Relaxed structures: Fm-3m ScS(100) on Fm-3m TaC(100)

9 cells of ScS(100) on 13 of TaC(100), with [01-1] along [015]; the film is strained by +2.9% and +2.9% in the plane and −0.7% along its normal. The learned potential PET-MAD placed the film on the substrate, for up to three pairs of terminations. DFT then relaxed up to 6 Å on each side of the interface, with the rest of the substrate held and the rest of the film rigid, and the same atoms of each slab alone.

The interface (78 C, 45 S, 45 Sc and 78 Ta atoms), relaxed in r2SCAN+rVV10:
246
Lattice="-9.4512 -6.3008 0 6.3008 -9.4512 0 0 0 38.4" pbc="T T F"
C -3.147 -12.599 6.977
C 0.004 -12.599 6.977
C -6.297 -9.448 6.977
C -3.147 -9.448 6.977
C 0.004 -9.448 6.977
C 3.154 -9.449 6.977
C -9.447 -6.298 6.977
C -6.297 -6.298 6.977
C -3.147 -6.298 6.977
C 0.004 -6.298 6.977
C 3.154 -6.298 6.977
C -3.147 -3.148 6.977
C 0.004 -3.148 6.977
Ta -1.571 -14.173 7.199
Ta -4.722 -11.022 7.199
Ta -1.571 -11.022 7.199
Ta 1.579 -11.022 7.199
Ta -7.872 -7.872 7.199
Ta -4.722 -7.872 7.199
Ta -1.571 -7.872 7.199
Ta 1.579 -7.872 7.199
Ta 4.73 -7.872 7.199
Ta -4.721 -4.722 7.199
Ta -1.571 -4.722 7.199
Ta 1.579 -4.722 7.199
Ta -1.571 -1.571 7.199
C -1.574 -14.176 9.257
Ta -3.15 -12.602 9.336
Ta 0 -12.602 9.336
C -4.725 -11.026 9.257
C -1.574 -11.026 9.257
C 1.576 -11.026 9.257
Ta -6.3 -9.451 9.336
Ta -3.15 -9.451 9.336
Ta 0 -9.451 9.336
Ta 3.151 -9.451 9.336
C -7.875 -7.875 9.257
C -4.725 -7.875 9.257
C -1.574 -7.876 9.257
C 1.576 -7.876 9.257
C 4.726 -7.876 9.257
Ta -6.3 -6.301 9.336
Ta -3.15 -6.301 9.336
Ta 0 -6.301 9.336
Ta 3.151 -6.301 9.336
C -4.725 -4.725 9.257
C -1.575 -4.725 9.257
C 1.576 -4.725 9.257
Ta -3.15 -3.15 9.336
Ta 0 -3.151 9.336
C -1.575 -1.575 9.257
Ta 0 0 9.336
Ta -1.575 -14.177 11.508
C -3.15 -12.601 11.508
C 0 -12.601 11.508
Ta -4.726 -11.026 11.508
Ta -1.575 -11.026 11.508
Ta 1.575 -11.026 11.508
C -6.301 -9.451 11.508
C -3.15 -9.451 11.508
C 0 -9.451 11.508
C 3.15 -9.451 11.508
Ta -7.876 -7.876 11.508
Ta -4.726 -7.876 11.508
Ta -1.575 -7.876 11.508
Ta 1.575 -7.876 11.508
Ta 4.726 -7.876 11.508
C -6.301 -6.301 11.508
C -3.15 -6.301 11.508
C 0 -6.301 11.508
C 3.15 -6.301 11.508
Ta -4.726 -4.726 11.508
Ta -1.575 -4.726 11.508
Ta 1.575 -4.726 11.508
C -3.15 -3.15 11.508
C 0 -3.15 11.508
Ta -1.575 -1.575 11.508
C 0 0 11.508
C -1.573 -14.174 13.714
C -4.725 -11.024 13.711
C -1.577 -11.029 13.714
C 1.575 -11.027 13.713
Ta 3.15 -9.451 13.743
C -7.879 -7.875 13.723
C -4.726 -7.876 13.72
C -1.572 -7.877 13.723
C 1.575 -7.874 13.7
C 4.726 -7.876 13.713
Ta -0.002 -6.298 13.749
Ta 3.157 -6.297 13.744
C -4.726 -4.728 13.711
C -1.574 -4.724 13.72
C 1.574 -4.728 13.72
Ta -3.157 -3.155 13.744
Ta 0.002 -3.153 13.749
C -1.575 -1.577 13.7
Ta -3.149 -12.603 13.753
Ta -0.002 -12.6 13.753
Ta -3.148 -9.45 13.755
Ta -0.006 -9.455 13.756
Ta -6.306 -9.449 13.761
Ta -9.445 -6.297 13.756
Ta -6.303 -6.301 13.754
Ta -3.145 -6.303 13.761
Ta -1.581 -14.161 15.939
Ta -4.744 -11.013 15.929
Ta -1.569 -11.041 15.939
Ta 1.575 -11.023 15.93
C 3.15 -9.451 15.935
Ta 1.564 -7.879 15.912
Ta 4.726 -7.879 15.93
C 3.147 -6.3 15.941
Ta -4.707 -4.74 15.929
Ta -1.6 -4.738 15.948
Ta 1.6 -4.713 15.948
C -3.147 -3.151 15.941
Ta -1.565 -1.572 15.911
C -3.149 -12.596 15.956
C -0.001 -12.607 15.956
C -3.155 -9.451 15.963
C -6.295 -9.445 15.983
C -0.002 -9.445 15.958
Ta -7.875 -7.887 15.958
Ta -4.726 -7.875 15.95
Ta -1.576 -7.865 15.958
C -6.297 -6.301 15.963
C -3.156 -6.307 15.983
C 0.004 -6.301 15.957
C -0.004 -3.15 15.957
C 0.002 -0.005 15.957
Ta -3.147 -15.743 18.042
Ta -3.193 -12.591 18.046
Ta 0.043 -12.612 18.045
Ta -3.129 -9.469 18.041
Ta -0.004 -9.46 18.043
Ta 3.151 -9.451 18.013
Ta -6.323 -6.283 18.042
Ta 0.036 -6.276 18.041
Ta 3.159 -6.341 18.029
Ta -0.036 -3.174 18.041
Ta -3.159 -3.11 18.028
Ta -6.297 -9.438 18.107
C 1.567 -7.876 18.137
Ta -3.154 -6.314 18.107
C -1.568 -1.575 18.134
C -4.727 -11.009 18.216
C -4.724 -4.743 18.216
C -1.562 -14.131 18.267
C -1.588 -11.073 18.269
C -7.927 -7.87 18.34
C -4.725 -7.876 18.254
C -1.524 -7.882 18.339
C 1.605 -4.752 18.325
C -1.604 -4.698 18.327
C 1.588 -11.002 18.35
C 4.714 -7.901 18.35
Sc -1.568 -12.598 20.637
Sc 1.674 -10.635 20.664
Sc 4.646 -8.269 20.665
Sc -0.662 -7.553 20.691
Sc 2.472 -5.226 20.735
Sc -2.446 -4.221 20.728
Sc 0.69 -1.889 20.68
S -6.285 -8.947 20.989
S -3.142 -6.801 20.989
S -4.196 -12.053 21.08
S -1.032 -10.056 21.108
Sc -3.762 -9.494 21.081
S 2.041 -7.903 21.12
Sc -5.664 -6.253 21.076
S -8.394 -5.69 21.112
S 0.013 -4.724 21.118
S -5.233 -3.696 21.083
S -2.018 -1.545 21.12
S -0.527 -7.345 23.542
S 2.641 -5.253 23.546
S -2.616 -4.196 23.546
S 0.552 -2.104 23.542
S -1.563 -12.6 23.551
Sc -4.179 -12.056 23.629
S 1.589 -10.51 23.557
Sc -1.056 -9.952 23.632
S -3.648 -9.445 23.615
Sc -6.25 -8.915 23.618
S 4.736 -8.39 23.557
Sc 2.113 -7.877 23.617
Sc -3.177 -6.837 23.617
S -5.779 -6.305 23.613
Sc -8.372 -5.797 23.632
Sc 0.012 -4.725 23.63
Sc -5.248 -3.693 23.63
Sc -2.088 -1.571 23.617
Sc -1.563 -12.601 26.181
S -4.189 -12.075 26.181
Sc 1.587 -10.5 26.181
S -1.038 -9.975 26.181
Sc -3.664 -9.45 26.181
S -6.289 -8.925 26.181
Sc 4.737 -8.4 26.181
S 2.112 -7.875 26.181
Sc -0.513 -7.35 26.181
S -3.138 -6.825 26.181
Sc -5.764 -6.3 26.181
S -8.389 -5.775 26.181
Sc 2.637 -5.25 26.181
S 0.012 -4.725 26.181
Sc -2.614 -4.199 26.181
S -5.239 -3.674 26.181
Sc 0.537 -2.099 26.181
S -2.088 -1.574 26.181
S -1.564 -12.604 28.712
S 1.587 -10.504 28.712
S -3.664 -9.454 28.712
S 4.737 -8.404 28.712
S -0.513 -7.354 28.712
S -5.764 -6.303 28.712
S 2.637 -5.253 28.712
S -2.614 -4.203 28.712
S 0.537 -2.103 28.712
Sc -4.185 -12.077 28.78
Sc -1.035 -9.977 28.78
Sc -6.286 -8.927 28.78
Sc 2.115 -7.877 28.78
Sc -3.135 -6.826 28.78
Sc -8.386 -5.776 28.78
Sc 0.015 -4.726 28.78
Sc -5.236 -3.676 28.78
Sc -2.085 -1.576 28.78
Sc -1.561 -12.602 31.163
Sc 1.59 -10.502 31.163
Sc -3.661 -9.452 31.163
Sc 4.74 -8.402 31.163
Sc -0.511 -7.352 31.163
Sc -5.761 -6.302 31.163
Sc 2.64 -5.251 31.163
Sc -2.611 -4.201 31.163
Sc 0.539 -2.101 31.163
S -4.186 -12.078 31.436
S -1.036 -9.977 31.436
S -6.287 -8.927 31.436
S 2.114 -7.877 31.436
S -3.136 -6.827 31.436
S -8.387 -5.777 31.436
S 0.014 -4.727 31.436
S -5.237 -3.676 31.436
S -2.086 -1.576 31.436

The strained slab of Fm-3m ScS(100) alone (45 S and 45 Sc atoms), relaxed in r2SCAN+rVV10:
90
Lattice="-9.4512 -6.3008 0 6.3008 -9.4512 0 0 0 24" pbc="T T F"
S -4.181 -12.072 6.708
S -1.031 -9.972 6.707
S -6.281 -8.921 6.708
S 2.12 -7.871 6.708
S -3.131 -6.821 6.707
S -8.381 -5.771 6.708
S 0.02 -4.721 6.707
S -5.231 -3.671 6.707
S -2.081 -1.571 6.707
Sc -1.556 -12.597 7.021
Sc 1.594 -10.497 7.021
Sc -3.656 -9.447 7.021
Sc 4.747 -8.396 7.021
Sc -0.506 -7.347 7.021
Sc -5.757 -6.296 7.021
Sc 2.646 -5.245 7.021
Sc -2.607 -4.195 7.021
Sc 0.545 -2.095 7.021
Sc -4.182 -12.072 9.371
Sc -1.029 -9.97 9.371
Sc -6.283 -8.923 9.371
Sc 2.118 -7.872 9.371
Sc -3.128 -6.82 9.371
Sc -8.382 -5.772 9.371
Sc 0.019 -4.721 9.371
Sc -5.229 -3.67 9.371
Sc -2.081 -1.572 9.371
S -1.556 -12.597 9.472
S 1.595 -10.496 9.472
S -3.656 -9.446 9.472
S 4.744 -8.397 9.472
S -0.505 -7.346 9.473
S -5.756 -6.296 9.472
S 2.644 -5.247 9.472
S -2.606 -4.196 9.472
S 0.544 -2.096 9.472
Sc -1.556 -12.594 12.004
S -4.181 -12.069 12.004
Sc 1.594 -10.494 12.004
S -1.031 -9.969 12.004
Sc -3.656 -9.444 12.004
S -6.282 -8.919 12.004
Sc 4.745 -8.394 12.004
S 2.119 -7.869 12.004
Sc -0.506 -7.344 12.004
S -3.131 -6.819 12.004
Sc -5.756 -6.294 12.004
S -8.382 -5.768 12.004
Sc 2.644 -5.243 12.004
S 0.019 -4.718 12.004
Sc -2.606 -4.193 12.004
S -5.232 -3.668 12.004
Sc 0.544 -2.093 12.004
S -2.081 -1.568 12.004
S -1.556 -12.598 14.535
S 1.594 -10.498 14.535
S -3.657 -9.448 14.535
S 4.744 -8.398 14.535
S -0.506 -7.347 14.535
S -5.757 -6.297 14.535
S 2.644 -5.247 14.535
S -2.607 -4.197 14.535
S 0.544 -2.097 14.535
Sc -4.178 -12.071 14.603
Sc -1.028 -9.971 14.603
Sc -6.278 -8.921 14.603
Sc 2.123 -7.87 14.603
Sc -3.128 -6.82 14.603
Sc -8.379 -5.77 14.603
Sc 0.023 -4.72 14.603
Sc -5.228 -3.67 14.603
Sc -2.078 -1.57 14.603
Sc -1.554 -12.596 16.986
Sc 1.597 -10.496 16.986
Sc -3.654 -9.446 16.986
Sc 4.747 -8.396 16.986
Sc -0.503 -7.346 16.986
Sc -5.754 -6.295 16.986
Sc 2.647 -5.245 16.986
Sc -2.604 -4.195 16.986
Sc 0.547 -2.095 16.986
S -4.179 -12.071 17.259
S -1.029 -9.971 17.259
S -6.279 -8.921 17.259
S 2.122 -7.871 17.259
S -3.129 -6.821 17.259
S -8.38 -5.771 17.259
S 0.021 -4.72 17.259
S -5.229 -3.67 17.259
S -2.079 -1.57 17.259
